Relaxed surfaces of Ag7Ti (Fm-3m)

Miller indices refer to the conventional cell with roughly a = 8.2 Å. A slab's termination, or an adsorbate's site, needn't be the most stable one. Unless it was free, the lattice is the bulk crystal's, which may come from another functional.

A (111) slab (28 Ag and 4 Ti atoms, net moment 0.3 μB), relaxed in r2SCAN with the first 16 atoms held:
32
Lattice="5.8361 0 0 -2.918 5.0542 0 0 0 31.3286" pbc="T T F"
Ag 1.46 0.843 12.109
Ag 4.376 0.843 12.109
Ti 0 3.369 12.104
Ag 2.918 3.368 12.109
Ag 0 1.685 14.479
Ag 2.918 1.685 14.479
Ag -1.459 4.212 14.479
Ag 1.459 4.212 14.479
Ag 2.918 0.001 16.849
Ag 1.46 2.527 16.849
Ag 4.376 2.527 16.849
Ti 0 0 16.855
Ag 1.459 0.842 19.229
Ag 4.377 0.842 19.229
Ag 0 3.369 19.229
Ag 2.918 3.369 19.229
Ti 2.918 1.685 7.31
Ag 0 1.688 7.398
Ag -1.456 4.21 7.398
Ag 1.456 4.21 7.398
Ag 2.918 0.007 9.737
Ag 1.465 2.524 9.737
Ag 4.371 2.524 9.737
Ag 0 0 9.759
Ag 0 1.692 21.57
Ag -1.453 4.208 21.57
Ag 1.453 4.208 21.57
Ti 2.918 1.685 21.668
Ag 0 0 23.877
Ag 2.918 0.006 23.964
Ag 1.465 2.524 23.964
Ag 4.372 2.524 23.964

A (100) slab (84 Ag and 12 Ti atoms), relaxed in r2SCAN with the first 32 atoms held:
96
Lattice="5.8361 0 0 0 23.2941 0 0 0 25.0105" pbc="T T F"
Ag 1.459 1.462 11.475
Ag 4.377 1.462 11.475
Ag 1.46 4.371 11.478
Ag 4.376 4.371 11.478
Ag 1.459 7.286 11.475
Ag 4.377 7.286 11.475
Ag 1.458 10.201 11.472
Ag 4.378 10.201 11.472
Ag 1.459 13.109 11.475
Ag 4.377 13.109 11.475
Ag 1.46 16.018 11.478
Ag 4.376 16.018 11.478
Ag 1.459 18.933 11.475
Ag 4.377 18.933 11.475
Ag 1.458 21.848 11.472
Ag 4.378 21.848 11.472
Ti 0 0.012 13.537
Ag 2.918 0.017 13.535
Ag 0 2.924 13.536
Ag 2.918 2.924 13.536
Ti 0 5.837 13.536
Ag 2.918 5.832 13.538
Ag 0 8.748 13.536
Ag 2.918 8.748 13.536
Ti 0 11.659 13.537
Ag 2.918 11.664 13.535
Ag 0 14.571 13.536
Ag 2.918 14.571 13.536
Ti 0 17.484 13.536
Ag 2.918 17.479 13.538
Ag 0 20.395 13.536
Ag 2.918 20.395 13.536
Ag 1.478 1.48 7.41
Ag 4.358 1.48 7.41
Ag 1.478 4.353 7.411
Ag 4.358 4.353 7.411
Ag 1.475 7.301 7.413
Ag 4.361 7.301 7.413
Ag 1.478 10.179 7.415
Ag 4.358 10.179 7.415
Ag 1.478 13.127 7.41
Ag 4.358 13.127 7.41
Ag 1.478 16 7.411
Ag 4.358 16 7.411
Ag 1.475 18.948 7.413
Ag 4.361 18.948 7.413
Ag 1.478 21.826 7.415
Ag 4.358 21.826 7.415
Ag 0 0.008 9.409
Ag 2.918 0.01 9.429
Ag 0 2.914 9.434
Ti 2.918 2.915 9.402
Ag 0 5.825 9.41
Ag 2.918 5.827 9.427
Ag 0 8.745 9.428
Ti 2.918 8.738 9.404
Ag 0 11.655 9.409
Ag 2.918 11.657 9.429
Ag 0 14.561 9.434
Ti 2.918 14.562 9.402
Ag 0 17.472 9.41
Ag 2.918 17.474 9.427
Ag 0 20.392 9.428
Ti 2.918 20.385 9.404
Ag 1.476 1.488 15.591
Ag 4.36 1.488 15.591
Ag 1.475 4.369 15.596
Ag 4.361 4.369 15.596
Ag 1.478 7.306 15.595
Ag 4.358 7.306 15.595
Ag 1.474 10.194 15.594
Ag 4.362 10.194 15.594
Ag 1.476 13.135 15.591
Ag 4.36 13.135 15.591
Ag 1.475 16.016 15.596
Ag 4.361 16.016 15.596
Ag 1.478 18.953 15.595
Ag 4.358 18.953 15.595
Ag 1.474 21.841 15.594
Ag 4.362 21.841 15.594
Ag 0 0.018 17.588
Ag 2.918 0.009 17.578
Ag 0 2.931 17.563
Ag 0 5.843 17.594
Ag 2.918 5.832 17.581
Ag 0 8.752 17.557
Ag 0 11.665 17.588
Ag 2.918 11.656 17.578
Ag 0 14.578 17.563
Ag 0 17.49 17.594
Ag 2.918 17.479 17.581
Ag 0 20.399 17.557
Ti 2.918 2.917 17.778
Ti 2.918 8.747 17.785
Ti 2.918 14.564 17.778
Ti 2.918 20.394 17.785

A (331) slab (84 Ag and 12 Ti atoms), relaxed in r2SCAN with the first 40 atoms held:
96
Lattice="5.8361 0 0 0 25.3928 0 0 0 26.051" pbc="T T F"
Ag 1.458 0.304 11.138
Ag 4.378 0.304 11.138
Ti 0 6.649 11.136
Ag 2.918 6.646 11.132
Ag 1.46 13.001 11.138
Ag 4.376 13.001 11.138
Ag 0 19.343 11.132
Ti 2.918 19.346 11.136
Ag 0 2.637 12.081
Ag 2.918 2.637 12.081
Ag 1.459 8.985 12.081
Ag 4.377 8.985 12.081
Ag 0 15.333 12.081
Ag 2.918 15.333 12.081
Ag 1.459 21.681 12.081
Ag 4.377 21.681 12.081
Ag 1.458 4.969 13.023
Ag 4.378 4.969 13.023
Ag 0 11.323 13.03
Ti 2.918 11.32 13.026
Ag 1.46 17.665 13.023
Ag 4.376 17.665 13.023
Ti 0 24.016 13.026
Ag 2.918 24.02 13.03
Ag 1.459 0.96 13.971
Ag 4.377 0.96 13.971
Ag 0 7.308 13.971
Ag 2.918 7.308 13.971
Ag 1.459 13.656 13.971
Ag 4.377 13.656 13.971
Ag 0 20.004 13.971
Ag 2.918 20.004 13.971
Ag 0 3.293 14.913
Ti 2.918 3.296 14.917
Ag 1.458 9.648 14.919
Ag 4.378 9.648 14.919
Ti 0 15.992 14.917
Ag 2.918 15.989 14.913
Ag 1.46 22.344 14.919
Ag 4.376 22.344 14.919
Ti 2.918 10.073 7.376
Ti 0 22.77 7.376
Ag 0 10.144 7.609
Ag 2.918 22.84 7.609
Ag 1.49 12.403 8.339
Ag 4.346 12.403 8.339
Ag 1.428 25.1 8.339
Ag 4.408 25.1 8.339
Ag 0 5.982 8.439
Ag 2.918 18.679 8.439
Ag 2.918 5.956 8.463
Ag 0 18.653 8.463
Ti 2.918 2.041 9.081
Ti 0 14.738 9.081
Ag 1.472 8.31 9.185
Ag 4.364 8.31 9.185
Ag 1.446 21.006 9.185
Ag 4.39 21.006 9.185
Ag 0 1.958 9.263
Ag 2.918 14.654 9.263
Ag 1.446 4.244 10.171
Ag 4.39 4.244 10.171
Ag 2.918 10.629 10.201
Ag 1.472 16.94 10.171
Ag 4.364 16.94 10.171
Ag 0 23.326 10.201
Ag 0 10.671 10.297
Ag 2.918 23.367 10.297
Ag 1.465 5.684 15.809
Ag 4.371 5.684 15.809
Ag 1.453 18.381 15.809
Ag 4.383 18.381 15.809
Ag 0 12.031 15.886
Ag 2.918 12.035 15.864
Ag 0 24.732 15.864
Ag 2.918 24.727 15.886
Ag 1.47 1.634 16.811
Ag 4.366 1.634 16.811
Ag 1.448 14.331 16.811
Ag 4.388 14.331 16.811
Ti 0 8.046 16.927
Ag 2.918 8.042 16.903
Ag 0 20.739 16.903
Ti 2.918 20.742 16.927
Ag 2.918 3.933 17.679
Ag 0 3.979 17.651
Ag 1.452 10.381 17.673
Ag 4.384 10.381 17.673
Ag 0 16.63 17.679
Ag 2.918 16.676 17.651
Ag 1.466 23.077 17.673
Ag 4.37 23.077 17.673
Ag 1.447 6.26 18.577
Ag 4.389 6.26 18.577
Ag 1.471 18.956 18.577
Ag 4.365 18.956 18.577

A (311) slab (84 Ag and 12 Ti atoms), relaxed in r2SCAN with the first 40 atoms held:
96
Lattice="5.8361 0 0 0 19.2955 0 0 0 29.6308" pbc="T T F"
Ag 1.458 2.187 12.328
Ag 4.378 2.187 12.328
Ti 0 7.015 12.327
Ag 2.918 7.02 12.327
Ag 1.46 11.835 12.328
Ag 4.376 11.835 12.328
Ag 0 16.667 12.327
Ti 2.918 16.662 12.327
Ag 0 0 13.571
Ag 2.918 0 13.571
Ag 1.459 4.824 13.571
Ag 4.377 4.824 13.571
Ag 0 9.648 13.571
Ag 2.918 9.648 13.571
Ag 1.459 14.472 13.571
Ag 4.377 14.472 13.571
Ag 0 2.628 14.814
Ti 2.918 2.633 14.815
Ag 1.46 7.461 14.813
Ag 4.376 7.461 14.813
Ti 0 12.281 14.815
Ag 2.918 12.276 14.814
Ag 1.458 17.109 14.813
Ag 4.378 17.109 14.813
Ag 1.459 0.441 16.059
Ag 4.377 0.441 16.059
Ag 0 5.265 16.059
Ag 2.918 5.265 16.059
Ag 1.459 10.089 16.059
Ag 4.377 10.089 16.059
Ag 0 14.913 16.059
Ag 2.918 14.913 16.059
Ag 1.46 3.07 17.304
Ag 4.376 3.07 17.304
Ag 0 7.902 17.303
Ti 2.918 7.897 17.303
Ag 1.458 12.717 17.304
Ag 4.378 12.717 17.304
Ti 0 17.545 17.303
Ag 2.918 17.55 17.303
Ti 2.918 6.183 7.398
Ti 0 15.83 7.398
Ag 0 6.056 7.552
Ag 2.918 15.704 7.552
Ag 1.49 3.922 8.624
Ag 4.346 3.922 8.624
Ag 1.428 13.57 8.624
Ag 4.408 13.57 8.624
Ag 0 8.724 8.671
Ag 2.918 8.705 8.703
Ag 0 18.353 8.703
Ag 2.918 18.372 8.671
Ti 0 1.73 9.67
Ti 2.918 11.378 9.67
Ag 2.918 1.74 9.8
Ag 0 11.388 9.8
Ag 1.472 6.558 9.891
Ag 4.364 6.558 9.891
Ag 1.446 16.205 9.891
Ag 4.39 16.205 9.891
Ag 0 4.35 11.108
Ag 2.918 4.362 11.112
Ag 1.46 9.256 11.1
Ag 4.376 9.256 11.1
Ag 0 14.01 11.112
Ag 2.918 13.998 11.108
Ag 1.458 18.904 11.1
Ag 4.378 18.904 11.1
Ag 2.918 0.844 18.547
Ag 0 0.862 18.541
Ag 1.443 5.714 18.516
Ag 4.393 5.714 18.516
Ag 0 10.492 18.547
Ag 2.918 10.509 18.541
Ag 1.475 15.362 18.516
Ag 4.361 15.362 18.516
Ti 0 3.518 19.789
Ag 2.918 3.465 19.751
Ag 1.463 8.333 19.827
Ag 4.373 8.333 19.827
Ag 0 13.113 19.751
Ti 2.918 13.166 19.789
Ag 1.455 17.981 19.827
Ag 4.381 17.981 19.827
Ag 2.918 6.097 20.931
Ag 0 15.745 20.931
Ag 1.439 1.32 20.985
Ag 4.397 1.32 20.985
Ag 0 6.142 21.008
Ag 1.479 10.967 20.985
Ag 4.357 10.967 20.985
Ag 2.918 15.79 21.008
Ag 1.426 3.927 22.131
Ag 4.41 3.927 22.131
Ag 1.492 13.574 22.131
Ag 4.344 13.574 22.131
